Relaxed surfaces of Zr9O2N4 (P-3c1)

Miller indices refer to the conventional cell with roughly a = 5.7 Å, c = 15.7 Å. A slab's termination, or an adsorbate's site, needn't be the most stable one. Unless it was free, the lattice is the bulk crystal's, which may come from another functional.

A (11-23) slab (24 N, 12 O and 54 Zr atoms), relaxed in RPBE:
90
Lattice="9.857 0 0 4.9285 17.9673 0 0 0 22.4574" pbc="T T F"
O 9.84 4.631 7.784
N 6.512 16.595 7.894
N 8.166 10.542 8.008
O 4.899 0.939 8.549
Zr 9.818 2.692 8.509
N 3.287 6.881 8.546
Zr 8.18 8.585 8.533
N 11.487 12.881 8.525
O 4.924 13.065 8.538
N 8.194 1.063 8.598
N 6.555 7.001 8.614
Zr 4.863 8.448 8.644
Zr 6.556 14.683 8.555
Zr 6.577 2.475 8.698
Zr 3.266 2.561 8.711
Zr 11.615 8.526 8.685
Zr 9.925 14.534 8.675
Zr 13.031 14.457 8.673
Zr 8.203 5.413 8.919
Zr 3.224 11.342 8.948
Zr 6.538 11.444 8.905
Zr 4.891 17.458 8.91
Zr 1.653 5.343 8.976
Zr 4.911 5.41 8.962
Zr 9.898 11.364 8.964
Zr 8.177 17.316 9.007
Zr 11.493 17.345 8.964
N 1.599 3.24 9.929
N 8.199 15.231 9.918
O 4.906 3.34 9.992
O 9.849 9.245 9.956
N 3.289 9.34 10.004
N 11.476 15.338 10.006
Zr 1.638 1.24 10.949
Zr 8.201 1.24 11.017
Zr 3.295 7.174 11.037
Zr 6.652 7.217 11.014
Zr 9.838 7.18 11.027
Zr 4.969 13.207 11.041
Zr 8.162 13.231 10.97
Zr 4.928 1.171 11.092
N 6.611 11.523 11.124
Zr 11.542 13.185 11.051
N 8.215 5.543 11.163
O 4.944 17.535 11.197
N 1.642 5.665 11.295
O 9.842 11.64 11.26
N 8.175 17.652 11.333
Zr 3.205 3.991 11.443
Zr 6.562 4.034 11.42
Zr 9.876 4.028 11.43
Zr 4.929 10.037 11.365
Zr 11.513 9.968 11.441
Zr 9.817 15.968 11.416
Zr 13.1 15.99 11.407
Zr 8.219 9.968 11.508
Zr 6.624 15.944 11.487
N 6.568 1.868 12.453
O 9.865 1.962 12.501
O 4.951 7.868 12.466
N 8.258 7.968 12.528
N 13.166 13.837 12.451
N 6.587 13.944 12.539
Zr 1.654 5.795 13.539
Zr 4.946 5.797 13.495
Zr 8.204 5.865 13.481
Zr 9.894 11.717 13.548
Zr 3.293 11.831 13.494
Zr 6.608 11.859 13.451
Zr 4.888 17.811 13.493
Zr 11.562 17.833 13.51
Zr 8.248 17.731 13.552
Zr 6.591 8.647 13.746
Zr 8.099 2.682 13.772
Zr 4.993 2.76 13.813
N 3.302 4.207 13.844
Zr 3.28 8.732 13.76
Zr 4.861 14.642 13.783
Zr 11.611 14.718 13.785
Zr 1.677 2.623 13.925
N 6.57 4.327 13.911
Zr 9.896 8.516 13.948
N 11.52 10.144 13.859
O 4.958 10.269 13.909
Zr 8.23 14.492 13.902
O 9.861 16.11 13.919
N 13.155 16.294 13.932
N 1.691 0.666 14.449
N 8.273 12.58 14.563
O 9.874 6.577 14.674

A (11-23) slab with H added as an adsorbate (1 H, 24 N, 12 O and 54 Zr atoms), relaxed in RPBE with the first 57 atoms held:
91
Lattice="9.857 0 0 4.9285 17.9673 0 0 0 22.4574" pbc="T T F"
O 9.84 4.631 6.534
N 6.512 16.595 6.644
N 8.166 10.542 6.758
O 4.899 0.939 7.299
N 8.194 1.063 7.348
Zr 9.818 2.692 7.259
N 3.287 6.881 7.296
Zr 8.18 8.585 7.283
N 11.487 12.881 7.275
O 4.924 13.065 7.288
Zr 6.556 14.683 7.305
Zr 6.577 2.475 7.448
N 6.555 7.001 7.364
Zr 4.863 8.448 7.394
Zr 11.615 8.526 7.435
Zr 9.925 14.534 7.425
Zr 13.031 14.457 7.423
Zr 3.266 2.561 7.461
Zr 1.653 5.343 7.726
Zr 4.911 5.41 7.712
Zr 8.203 5.413 7.669
Zr 3.224 11.342 7.698
Zr 6.538 11.444 7.655
Zr 9.898 11.364 7.714
Zr 11.493 17.345 7.714
Zr 4.891 17.458 7.66
Zr 8.177 17.316 7.757
N 1.599 3.24 8.679
O 4.906 3.34 8.742
O 9.849 9.245 8.706
N 8.199 15.231 8.668
N 3.289 9.34 8.754
N 11.476 15.338 8.756
Zr 1.638 1.24 9.699
Zr 8.162 13.231 9.72
Zr 4.928 1.171 9.842
Zr 8.201 1.24 9.767
Zr 3.295 7.174 9.787
Zr 6.652 7.217 9.764
Zr 9.838 7.18 9.777
Zr 4.969 13.207 9.791
Zr 11.542 13.185 9.801
N 8.215 5.543 9.913
N 6.611 11.523 9.874
O 4.944 17.535 9.947
N 1.642 5.665 10.045
O 9.842 11.64 10.01
Zr 4.929 10.037 10.115
N 8.175 17.652 10.083
Zr 3.205 3.991 10.193
Zr 6.562 4.034 10.17
Zr 9.876 4.028 10.18
Zr 11.513 9.968 10.191
Zr 6.624 15.944 10.237
Zr 9.817 15.968 10.166
Zr 13.1 15.99 10.157
Zr 8.219 9.968 10.258
N 6.567 1.869 11.201
O 4.946 7.863 11.218
N 13.167 13.837 11.2
O 9.864 1.963 11.251
N 8.253 7.958 11.275
N 6.59 13.944 11.289
Zr 4.95 5.799 12.249
Zr 8.215 5.852 12.224
Zr 3.298 11.838 12.241
Zr 6.609 11.866 12.191
Zr 4.887 17.813 12.243
Zr 1.653 5.784 12.291
Zr 9.905 11.72 12.291
Zr 8.245 17.732 12.304
Zr 11.56 17.832 12.262
Zr 8.099 2.678 12.52
Zr 6.619 8.655 12.534
Zr 3.315 8.752 12.522
Zr 4.862 14.644 12.532
Zr 11.61 14.717 12.533
Zr 4.993 2.76 12.563
N 3.307 4.207 12.595
N 11.521 10.12 12.607
Zr 1.679 2.623 12.676
N 6.57 4.329 12.665
Zr 9.852 8.554 12.692
O 4.967 10.267 12.659
Zr 8.239 14.488 12.654
O 9.861 16.113 12.671
N 13.155 16.295 12.683
N 1.688 0.665 13.202
N 8.274 12.568 13.308
O 9.892 6.53 13.384
H 8.178 8.755 13.841

A (11-23) slab with H added as an adsorbate (1 H, 24 N, 12 O and 54 Zr atoms), relaxed in RPBE with the first 57 atoms held:
91
Lattice="9.857 0 0 4.9285 17.9673 0 0 0 22.4574" pbc="T T F"
O 9.84 4.631 6.534
N 6.512 16.595 6.644
N 8.166 10.542 6.758
O 4.899 0.939 7.299
N 8.194 1.063 7.348
Zr 9.818 2.692 7.259
N 3.287 6.881 7.296
Zr 8.18 8.585 7.283
N 11.487 12.881 7.275
O 4.924 13.065 7.288
Zr 6.556 14.683 7.305
Zr 6.577 2.475 7.448
N 6.555 7.001 7.364
Zr 4.863 8.448 7.394
Zr 11.615 8.526 7.435
Zr 9.925 14.534 7.425
Zr 13.031 14.457 7.423
Zr 3.266 2.561 7.461
Zr 1.653 5.343 7.726
Zr 4.911 5.41 7.712
Zr 8.203 5.413 7.669
Zr 3.224 11.342 7.698
Zr 6.538 11.444 7.655
Zr 9.898 11.364 7.714
Zr 11.493 17.345 7.714
Zr 4.891 17.458 7.66
Zr 8.177 17.316 7.757
N 1.599 3.24 8.679
O 4.906 3.34 8.742
O 9.849 9.245 8.706
N 8.199 15.231 8.668
N 3.289 9.34 8.754
N 11.476 15.338 8.756
Zr 1.638 1.24 9.699
Zr 8.162 13.231 9.72
Zr 4.928 1.171 9.842
Zr 8.201 1.24 9.767
Zr 3.295 7.174 9.787
Zr 6.652 7.217 9.764
Zr 9.838 7.18 9.777
Zr 4.969 13.207 9.791
Zr 11.542 13.185 9.801
N 8.215 5.543 9.913
N 6.611 11.523 9.874
O 4.944 17.535 9.947
N 1.642 5.665 10.045
O 9.842 11.64 10.01
Zr 4.929 10.037 10.115
N 8.175 17.652 10.083
Zr 3.205 3.991 10.193
Zr 6.562 4.034 10.17
Zr 9.876 4.028 10.18
Zr 11.513 9.968 10.191
Zr 6.624 15.944 10.237
Zr 9.817 15.968 10.166
Zr 13.1 15.99 10.157
Zr 8.219 9.968 10.258
N 6.57 1.861 11.207
O 4.952 7.865 11.214
N 13.169 13.837 11.198
O 9.869 1.959 11.255
N 8.259 7.969 11.278
N 6.586 13.948 11.29
Zr 4.943 5.796 12.248
Zr 8.204 5.87 12.23
Zr 3.293 11.831 12.245
Zr 6.61 11.865 12.202
Zr 4.897 17.814 12.246
Zr 1.654 5.796 12.288
Zr 9.897 11.723 12.296
Zr 8.287 17.769 12.308
Zr 11.563 17.836 12.303
Zr 8.107 2.693 12.514
Zr 6.59 8.647 12.495
Zr 3.28 8.733 12.51
Zr 4.861 14.642 12.53
Zr 11.612 14.713 12.527
Zr 4.988 2.74 12.582
N 3.31 4.207 12.591
N 11.52 10.145 12.609
Zr 1.67 2.634 12.68
N 6.568 4.315 12.652
Zr 9.894 8.52 12.698
O 4.959 10.27 12.66
Zr 8.224 14.506 12.654
O 9.86 16.095 12.674
N 13.157 16.303 12.676
N 1.704 0.676 13.202
N 8.279 12.592 13.31
H 5.031 0.796 13.39
O 9.878 6.58 13.423

A (11-23) slab with H added as an adsorbate (1 H, 24 N, 12 O and 54 Zr atoms), relaxed in RPBE with the first 57 atoms held:
91
Lattice="9.857 0 0 4.9285 17.9673 0 0 0 22.4574" pbc="T T F"
O 9.84 4.631 6.534
N 6.512 16.595 6.644
N 8.166 10.542 6.758
O 4.899 0.939 7.299
N 8.194 1.063 7.348
Zr 9.818 2.692 7.259
N 3.287 6.881 7.296
Zr 8.18 8.585 7.283
N 11.487 12.881 7.275
O 4.924 13.065 7.288
Zr 6.556 14.683 7.305
Zr 6.577 2.475 7.448
N 6.555 7.001 7.364
Zr 4.863 8.448 7.394
Zr 11.615 8.526 7.435
Zr 9.925 14.534 7.425
Zr 13.031 14.457 7.423
Zr 3.266 2.561 7.461
Zr 1.653 5.343 7.726
Zr 4.911 5.41 7.712
Zr 8.203 5.413 7.669
Zr 3.224 11.342 7.698
Zr 6.538 11.444 7.655
Zr 9.898 11.364 7.714
Zr 11.493 17.345 7.714
Zr 4.891 17.458 7.66
Zr 8.177 17.316 7.757
N 1.599 3.24 8.679
O 4.906 3.34 8.742
O 9.849 9.245 8.706
N 8.199 15.231 8.668
N 3.289 9.34 8.754
N 11.476 15.338 8.756
Zr 1.638 1.24 9.699
Zr 8.162 13.231 9.72
Zr 4.928 1.171 9.842
Zr 8.201 1.24 9.767
Zr 3.295 7.174 9.787
Zr 6.652 7.217 9.764
Zr 9.838 7.18 9.777
Zr 4.969 13.207 9.791
Zr 11.542 13.185 9.801
N 8.215 5.543 9.913
N 6.611 11.523 9.874
O 4.944 17.535 9.947
N 1.642 5.665 10.045
O 9.842 11.64 10.01
Zr 4.929 10.037 10.115
N 8.175 17.652 10.083
Zr 3.205 3.991 10.193
Zr 6.562 4.034 10.17
Zr 9.876 4.028 10.18
Zr 11.513 9.968 10.191
Zr 6.624 15.944 10.237
Zr 9.817 15.968 10.166
Zr 13.1 15.99 10.157
Zr 8.219 9.968 10.258
N 6.565 1.869 11.202
O 4.958 7.881 11.152
N 13.166 13.837 11.202
O 9.862 1.966 11.251
N 8.237 7.976 11.291
N 6.588 13.945 11.285
Zr 8.205 5.867 12.231
Zr 3.298 11.823 12.233
Zr 6.605 11.847 12.199
Zr 4.886 17.811 12.243
Zr 1.643 5.793 12.285
Zr 4.952 5.832 12.29
Zr 9.896 11.709 12.298
Zr 8.245 17.731 12.301
Zr 11.562 17.837 12.259
Zr 8.096 2.684 12.52
Zr 6.558 8.608 12.524
Zr 4.862 14.641 12.533
Zr 11.61 14.721 12.532
Zr 4.987 2.779 12.558
N 3.295 4.22 12.598
Zr 3.319 8.735 12.559
N 11.536 10.126 12.596
Zr 1.674 2.626 12.675
N 6.559 4.336 12.662
Zr 9.899 8.514 12.68
O 4.96 10.3 12.665
Zr 8.222 14.49 12.65
O 9.857 16.107 12.672
N 13.154 16.293 12.683
N 1.69 0.668 13.197
N 8.282 12.578 13.308
O 9.878 6.578 13.426
H 4.865 7.599 13.608

A (11-23) slab with OH added as an adsorbate (1 H, 24 N, 13 O and 54 Zr atoms), relaxed in RPBE with the first 57 atoms held:
92
Lattice="9.857 0 0 4.9285 17.9673 0 0 0 22.4574" pbc="T T F"
O 9.84 4.631 6.534
N 6.512 16.595 6.644
N 8.166 10.542 6.758
O 4.899 0.939 7.299
N 8.194 1.063 7.348
Zr 9.818 2.692 7.259
N 3.287 6.881 7.296
Zr 8.18 8.585 7.283
N 11.487 12.881 7.275
O 4.924 13.065 7.288
Zr 6.556 14.683 7.305
Zr 6.577 2.475 7.448
N 6.555 7.001 7.364
Zr 4.863 8.448 7.394
Zr 11.615 8.526 7.435
Zr 9.925 14.534 7.425
Zr 13.031 14.457 7.423
Zr 3.266 2.561 7.461
Zr 1.653 5.343 7.726
Zr 4.911 5.41 7.712
Zr 8.203 5.413 7.669
Zr 3.224 11.342 7.698
Zr 6.538 11.444 7.655
Zr 9.898 11.364 7.714
Zr 11.493 17.345 7.714
Zr 4.891 17.458 7.66
Zr 8.177 17.316 7.757
N 1.599 3.24 8.679
O 4.906 3.34 8.742
O 9.849 9.245 8.706
N 8.199 15.231 8.668
N 3.289 9.34 8.754
N 11.476 15.338 8.756
Zr 1.638 1.24 9.699
Zr 8.162 13.231 9.72
Zr 4.928 1.171 9.842
Zr 8.201 1.24 9.767
Zr 3.295 7.174 9.787
Zr 6.652 7.217 9.764
Zr 9.838 7.18 9.777
Zr 4.969 13.207 9.791
Zr 11.542 13.185 9.801
N 8.215 5.543 9.913
N 6.611 11.523 9.874
O 4.944 17.535 9.947
N 1.642 5.665 10.045
O 9.842 11.64 10.01
Zr 4.929 10.037 10.115
N 8.175 17.652 10.083
Zr 3.205 3.991 10.193
Zr 6.562 4.034 10.17
Zr 9.876 4.028 10.18
Zr 11.513 9.968 10.191
Zr 6.624 15.944 10.237
Zr 9.817 15.968 10.166
Zr 13.1 15.99 10.157
Zr 8.219 9.968 10.258
N 6.566 1.868 11.201
O 9.862 1.963 11.249
O 4.963 7.871 11.223
N 13.168 13.837 11.2
N 8.248 7.955 11.3
N 6.591 13.946 11.288
Zr 4.954 5.806 12.25
Zr 8.218 5.834 12.198
Zr 3.298 11.834 12.241
Zr 6.603 11.869 12.183
Zr 4.886 17.816 12.245
Zr 1.654 5.798 12.303
Zr 9.913 11.748 12.278
Zr 8.245 17.734 12.303
Zr 11.56 17.832 12.261
Zr 8.097 2.676 12.52
Zr 3.303 8.734 12.519
Zr 4.861 14.644 12.533
Zr 11.606 14.716 12.53
Zr 4.991 2.764 12.563
N 3.303 4.215 12.596
Zr 6.622 8.653 12.596
N 11.515 10.127 12.606
O 4.964 10.26 12.648
Zr 1.672 2.633 12.671
N 6.568 4.325 12.663
Zr 9.861 8.588 12.709
Zr 8.231 14.487 12.66
O 9.857 16.112 12.672
N 13.154 16.295 12.683
N 1.69 0.673 13.197
N 8.275 12.56 13.308
O 9.847 6.545 13.38
O 8.099 8.83 14.155
H 8.074 8.209 14.903

A (11-23) slab with OH added as an adsorbate (1 H, 24 N, 13 O and 54 Zr atoms), relaxed in RPBE with the first 57 atoms held:
92
Lattice="9.857 0 0 4.9285 17.9673 0 0 0 22.4574" pbc="T T F"
O 9.84 4.631 6.534
N 6.512 16.595 6.644
N 8.166 10.542 6.758
O 4.899 0.939 7.299
N 8.194 1.063 7.348
Zr 9.818 2.692 7.259
N 3.287 6.881 7.296
Zr 8.18 8.585 7.283
N 11.487 12.881 7.275
O 4.924 13.065 7.288
Zr 6.556 14.683 7.305
Zr 6.577 2.475 7.448
N 6.555 7.001 7.364
Zr 4.863 8.448 7.394
Zr 11.615 8.526 7.435
Zr 9.925 14.534 7.425
Zr 13.031 14.457 7.423
Zr 3.266 2.561 7.461
Zr 1.653 5.343 7.726
Zr 4.911 5.41 7.712
Zr 8.203 5.413 7.669
Zr 3.224 11.342 7.698
Zr 6.538 11.444 7.655
Zr 9.898 11.364 7.714
Zr 11.493 17.345 7.714
Zr 4.891 17.458 7.66
Zr 8.177 17.316 7.757
N 1.599 3.24 8.679
O 4.906 3.34 8.742
O 9.849 9.245 8.706
N 8.199 15.231 8.668
N 3.289 9.34 8.754
N 11.476 15.338 8.756
Zr 1.638 1.24 9.699
Zr 8.162 13.231 9.72
Zr 4.928 1.171 9.842
Zr 8.201 1.24 9.767
Zr 3.295 7.174 9.787
Zr 6.652 7.217 9.764
Zr 9.838 7.18 9.777
Zr 4.969 13.207 9.791
Zr 11.542 13.185 9.801
N 8.215 5.543 9.913
N 6.611 11.523 9.874
O 4.944 17.535 9.947
N 1.642 5.665 10.045
O 9.842 11.64 10.01
Zr 4.929 10.037 10.115
N 8.175 17.652 10.083
Zr 3.205 3.991 10.193
Zr 6.562 4.034 10.17
Zr 9.876 4.028 10.18
Zr 11.513 9.968 10.191
Zr 6.624 15.944 10.237
Zr 9.817 15.968 10.166
Zr 13.1 15.99 10.157
Zr 8.219 9.968 10.258
N 6.573 1.861 11.224
O 4.952 7.867 11.213
N 13.172 13.838 11.196
O 9.872 1.961 11.252
N 8.259 7.97 11.276
N 6.581 13.949 11.291
Zr 4.943 5.799 12.244
Zr 8.207 5.882 12.232
Zr 3.295 11.832 12.245
Zr 6.609 11.866 12.202
Zr 4.9 17.819 12.244
Zr 1.657 5.794 12.292
Zr 9.9 11.721 12.295
Zr 8.292 17.761 12.307
Zr 11.572 17.833 12.313
Zr 8.122 2.712 12.498
Zr 6.59 8.648 12.497
Zr 3.281 8.734 12.508
Zr 4.86 14.645 12.531
Zr 11.609 14.706 12.524
Zr 5.004 2.747 12.621
N 3.324 4.21 12.609
N 6.568 4.318 12.64
N 11.521 10.146 12.611
Zr 1.663 2.646 12.656
Zr 9.897 8.523 12.695
O 4.959 10.271 12.659
Zr 8.22 14.507 12.654
O 9.862 16.057 12.671
N 13.152 16.311 12.678
N 1.712 0.691 13.181
N 8.282 12.59 13.304
O 9.88 6.583 13.423
O 4.929 0.763 13.727
H 4.962 0.651 14.69

A (11-23) slab with S added as an adsorbate (32 N, 16 O, 1 S and 72 Zr atoms), relaxed in RPBE with the first 63 atoms held:
121
Lattice="9.857 0 0 4.9285 17.9673 0 0 0 24.9612" pbc="T T F"
O 9.847 4.623 6.498
N 6.527 16.593 6.613
N 8.159 10.534 6.803
O 4.917 0.934 7.302
Zr 9.794 2.703 7.279
N 3.296 6.882 7.302
Zr 8.177 8.561 7.303
N 11.502 12.89 7.278
O 4.921 13.062 7.313
Zr 6.549 14.688 7.325
N 8.195 1.055 7.376
Zr 6.581 2.455 7.441
N 6.558 6.99 7.375
Zr 4.874 8.439 7.399
Zr 11.629 8.533 7.445
Zr 9.935 14.539 7.436
Zr 13.048 14.451 7.441
Zr 3.261 2.569 7.465
Zr 4.913 17.449 7.647
Zr 1.654 5.344 7.702
Zr 4.917 5.405 7.707
Zr 8.22 5.392 7.671
Zr 3.228 11.334 7.708
Zr 6.523 11.442 7.659
Zr 9.913 11.383 7.692
Zr 8.192 17.323 7.715
Zr 11.502 17.333 7.736
N 1.627 3.225 8.676
O 4.917 3.334 8.74
O 9.864 9.235 8.7
N 8.216 15.222 8.656
N 3.297 9.334 8.779
N 11.489 15.331 8.779
Zr 1.635 1.218 9.744
Zr 4.925 1.184 9.793
Zr 8.202 1.226 9.775
Zr 3.286 7.175 9.777
Zr 6.632 7.205 9.771
Zr 9.823 7.161 9.778
Zr 4.953 13.196 9.809
Zr 8.152 13.214 9.756
Zr 11.539 13.195 9.783
N 8.204 5.529 9.921
N 6.589 11.506 9.876
O 4.922 17.52 9.916
N 1.627 5.664 9.996
O 9.82 11.625 9.957
N 8.177 17.65 10.007
Zr 9.895 4.012 10.141
Zr 3.227 4.012 10.191
Zr 6.591 3.969 10.244
Zr 4.934 9.985 10.168
Zr 8.225 9.954 10.225
Zr 11.491 9.974 10.202
Zr 13.123 15.939 10.247
Zr 6.617 15.956 10.191
Zr 9.804 15.987 10.166
N 6.569 1.847 11.197
O 4.941 7.876 11.208
N 13.147 13.848 11.207
O 9.844 1.98 11.253
N 8.216 8.009 11.265
N 6.567 13.975 11.255
Zr 1.689 5.866 12.249
Zr 8.197 5.891 12.216
Zr 6.6 11.89 12.206
Zr 11.49 17.872 12.242
Zr 9.912 11.838 12.292
Zr 13.089 11.864 12.27
Zr 4.922 17.833 12.291
Zr 8.222 17.851 12.262
Zr 4.883 5.848 12.359
N 3.311 4.192 12.47
N 6.568 4.318 12.526
N 11.521 10.17 12.458
O 4.948 10.303 12.533
O 9.894 16.202 12.508
N 13.122 16.314 12.586
Zr 8.159 2.646 12.673
Zr 1.646 2.676 12.678
Zr 4.965 2.691 12.674
Zr 3.286 8.643 12.741
Zr 6.569 8.623 12.689
Zr 9.847 8.664 12.689
Zr 4.901 14.626 12.652
Zr 8.176 14.631 12.679
Zr 11.56 14.608 12.705
N 1.627 0.518 13.682
O 9.857 6.543 13.696
N 8.228 12.495 13.679
O 4.915 0.639 13.767
N 3.269 6.674 13.769
N 11.499 12.602 13.798
Zr 3.158 4.525 14.719
Zr 6.732 4.54 14.738
Zr 9.879 4.469 14.657
Zr 8.226 10.484 14.717
Zr 4.951 10.41 14.786
Zr 11.522 10.497 14.751
Zr 9.795 16.443 14.771
Zr 13.193 16.39 14.798
Zr 6.624 16.491 14.753
Zr 3.15 1.335 15.018
N 6.609 8.892 15.028
Zr 9.781 13.28 15.027
Zr 6.663 13.371 15.013
Zr 9.896 1.422 15.055
N 8.216 2.869 15.072
N 1.618 2.953 15.15
Zr 11.48 7.25 15.116
Zr 8.148 7.36 15.124
O 9.869 8.905 15.149
Zr 13.16 13.13 15.144
O 4.933 14.764 15.148
Zr 6.564 1.324 15.172
Zr 4.989 7.254 15.219
N 8.212 14.932 15.181
N 11.559 17.316 15.637
N 3.321 11.227 15.86
O 6.651 6.196 15.998
S 3.216 6.315 16.834

A (11-23) slab (32 N, 16 O and 72 Zr atoms), relaxed in RPBE with the first 63 atoms held:
120
Lattice="9.857 0 0 4.9285 17.9673 0 0 0 24.9612" pbc="T T F"
O 9.847 4.623 6.498
N 6.527 16.593 6.613
N 8.159 10.534 6.803
O 4.917 0.934 7.302
Zr 9.794 2.703 7.279
N 3.296 6.882 7.302
Zr 8.177 8.561 7.303
N 11.502 12.89 7.278
O 4.921 13.062 7.313
Zr 6.549 14.688 7.325
N 8.195 1.055 7.376
Zr 6.581 2.455 7.441
N 6.558 6.99 7.375
Zr 4.874 8.439 7.399
Zr 11.629 8.533 7.445
Zr 9.935 14.539 7.436
Zr 13.048 14.451 7.441
Zr 3.261 2.569 7.465
Zr 4.913 17.449 7.647
Zr 1.654 5.344 7.702
Zr 4.917 5.405 7.707
Zr 8.22 5.392 7.671
Zr 3.228 11.334 7.708
Zr 6.523 11.442 7.659
Zr 9.913 11.383 7.692
Zr 8.192 17.323 7.715
Zr 11.502 17.333 7.736
N 1.627 3.225 8.676
O 4.917 3.334 8.74
O 9.864 9.235 8.7
N 8.216 15.222 8.656
N 3.297 9.334 8.779
N 11.489 15.331 8.779
Zr 1.635 1.218 9.744
Zr 4.925 1.184 9.793
Zr 8.202 1.226 9.775
Zr 3.286 7.175 9.777
Zr 6.632 7.205 9.771
Zr 9.823 7.161 9.778
Zr 4.953 13.196 9.809
Zr 8.152 13.214 9.756
Zr 11.539 13.195 9.783
N 8.204 5.529 9.921
N 6.589 11.506 9.876
O 4.922 17.52 9.916
N 1.627 5.664 9.996
O 9.82 11.625 9.957
N 8.177 17.65 10.007
Zr 9.895 4.012 10.141
Zr 3.227 4.012 10.191
Zr 6.591 3.969 10.244
Zr 4.934 9.985 10.168
Zr 8.225 9.954 10.225
Zr 11.491 9.974 10.202
Zr 13.123 15.939 10.247
Zr 6.617 15.956 10.191
Zr 9.804 15.987 10.166
N 6.569 1.847 11.197
O 4.941 7.876 11.208
N 13.147 13.848 11.207
O 9.844 1.98 11.253
N 8.216 8.009 11.265
N 6.567 13.975 11.255
Zr 8.202 5.892 12.226
Zr 6.599 11.892 12.207
Zr 11.489 17.873 12.245
Zr 1.693 5.87 12.255
Zr 9.91 11.836 12.294
Zr 13.09 11.865 12.271
Zr 4.921 17.832 12.29
Zr 8.221 17.853 12.261
Zr 4.887 5.849 12.354
N 3.306 4.205 12.455
N 6.574 4.321 12.532
N 11.522 10.17 12.461
O 4.945 10.305 12.53
O 9.895 16.202 12.509
N 13.12 16.314 12.588
Zr 8.158 2.645 12.676
Zr 1.643 2.673 12.678
Zr 4.967 2.69 12.671
Zr 3.285 8.644 12.721
Zr 6.568 8.619 12.696
Zr 9.846 8.664 12.692
Zr 4.902 14.625 12.651
Zr 8.177 14.63 12.679
Zr 11.56 14.606 12.705
N 1.625 0.516 13.681
O 9.862 6.542 13.723
N 8.226 12.496 13.681
O 4.913 0.637 13.769
N 3.281 6.66 13.806
N 11.498 12.601 13.802
Zr 3.146 4.491 14.685
Zr 6.72 4.538 14.746
Zr 9.876 4.456 14.682
Zr 8.217 10.484 14.724
Zr 4.929 10.397 14.786
Zr 11.52 10.498 14.759
Zr 9.798 16.441 14.771
Zr 13.194 16.383 14.8
Zr 6.624 16.491 14.752
Zr 3.152 1.322 15.018
Zr 11.488 7.264 15.03
N 6.607 8.888 15.021
Zr 9.782 13.281 15.026
Zr 6.665 13.377 15.015
Zr 9.895 1.411 15.056
N 8.219 2.863 15.078
Zr 4.988 7.245 15.141
Zr 13.155 13.132 15.146
O 4.933 14.759 15.149
Zr 6.564 1.327 15.175
N 1.613 2.945 15.158
Zr 8.137 7.359 15.154
O 9.862 8.921 15.177
N 8.213 14.932 15.185
N 11.563 17.318 15.634
N 3.317 11.238 15.871
O 6.611 6.199 16.015

A (11-23) slab with H added as an adsorbate (1 H, 32 N, 16 O and 72 Zr atoms), relaxed in RPBE with the first 63 atoms held:
121
Lattice="9.857 0 0 4.9285 17.9673 0 0 0 24.9612" pbc="T T F"
O 9.847 4.623 6.498
N 6.527 16.593 6.613
N 8.159 10.534 6.803
O 4.917 0.934 7.302
Zr 9.794 2.703 7.279
N 3.296 6.882 7.302
Zr 8.177 8.561 7.303
N 11.502 12.89 7.278
O 4.921 13.062 7.313
Zr 6.549 14.688 7.325
N 8.195 1.055 7.376
Zr 6.581 2.455 7.441
N 6.558 6.99 7.375
Zr 4.874 8.439 7.399
Zr 11.629 8.533 7.445
Zr 9.935 14.539 7.436
Zr 13.048 14.451 7.441
Zr 3.261 2.569 7.465
Zr 4.913 17.449 7.647
Zr 1.654 5.344 7.702
Zr 4.917 5.405 7.707
Zr 8.22 5.392 7.671
Zr 3.228 11.334 7.708
Zr 6.523 11.442 7.659
Zr 9.913 11.383 7.692
Zr 8.192 17.323 7.715
Zr 11.502 17.333 7.736
N 1.627 3.225 8.676
O 4.917 3.334 8.74
O 9.864 9.235 8.7
N 8.216 15.222 8.656
N 3.297 9.334 8.779
N 11.489 15.331 8.779
Zr 1.635 1.218 9.744
Zr 4.925 1.184 9.793
Zr 8.202 1.226 9.775
Zr 3.286 7.175 9.777
Zr 6.632 7.205 9.771
Zr 9.823 7.161 9.778
Zr 4.953 13.196 9.809
Zr 8.152 13.214 9.756
Zr 11.539 13.195 9.783
N 8.204 5.529 9.921
N 6.589 11.506 9.876
O 4.922 17.52 9.916
N 1.627 5.664 9.996
O 9.82 11.625 9.957
N 8.177 17.65 10.007
Zr 9.895 4.012 10.141
Zr 3.227 4.012 10.191
Zr 6.591 3.969 10.244
Zr 4.934 9.985 10.168
Zr 8.225 9.954 10.225
Zr 11.491 9.974 10.202
Zr 13.123 15.939 10.247
Zr 6.617 15.956 10.191
Zr 9.804 15.987 10.166
N 6.569 1.847 11.197
O 4.941 7.876 11.208
N 13.147 13.848 11.207
O 9.844 1.98 11.253
N 8.216 8.009 11.265
N 6.567 13.975 11.255
Zr 8.205 5.892 12.229
Zr 6.595 11.891 12.207
Zr 11.489 17.875 12.248
Zr 1.691 5.863 12.255
Zr 9.906 11.835 12.296
Zr 13.086 11.862 12.273
Zr 4.92 17.833 12.289
Zr 8.221 17.852 12.259
Zr 4.891 5.853 12.355
N 3.304 4.208 12.452
N 6.576 4.323 12.537
N 11.526 10.171 12.459
O 4.941 10.303 12.529
O 9.895 16.203 12.51
N 13.119 16.315 12.586
Zr 1.641 2.665 12.674
Zr 4.966 2.689 12.669
Zr 8.158 2.651 12.684
Zr 3.289 8.64 12.721
Zr 6.567 8.615 12.698
Zr 9.851 8.671 12.69
Zr 4.899 14.625 12.651
Zr 8.175 14.631 12.68
Zr 11.558 14.606 12.703
N 1.62 0.517 13.681
O 9.867 6.542 13.666
N 8.222 12.496 13.68
O 4.907 0.64 13.77
N 3.269 6.665 13.822
N 11.492 12.601 13.8
Zr 3.158 4.489 14.673
Zr 9.892 4.495 14.725
Zr 8.215 10.482 14.713
Zr 6.622 16.493 14.748
Zr 6.712 4.546 14.751
Zr 4.93 10.394 14.786
Zr 11.513 10.479 14.758
Zr 9.794 16.44 14.771
Zr 13.191 16.384 14.796
Zr 3.148 1.325 15.015
Zr 9.887 1.435 15.05
N 6.603 8.864 14.994
Zr 9.778 13.277 15.026
Zr 6.661 13.376 15.015
N 8.207 2.875 15.086
Zr 4.995 7.245 15.144
Zr 11.467 7.222 15.057
Zr 13.146 13.13 15.141
O 4.927 14.756 15.147
Zr 6.559 1.333 15.176
N 1.606 2.954 15.161
Zr 8.162 7.351 15.179
O 9.842 8.933 15.177
N 8.21 14.932 15.183
N 11.561 17.322 15.629
N 3.321 11.232 15.859
O 6.606 6.195 16.032
H 9.773 6.197 16.125
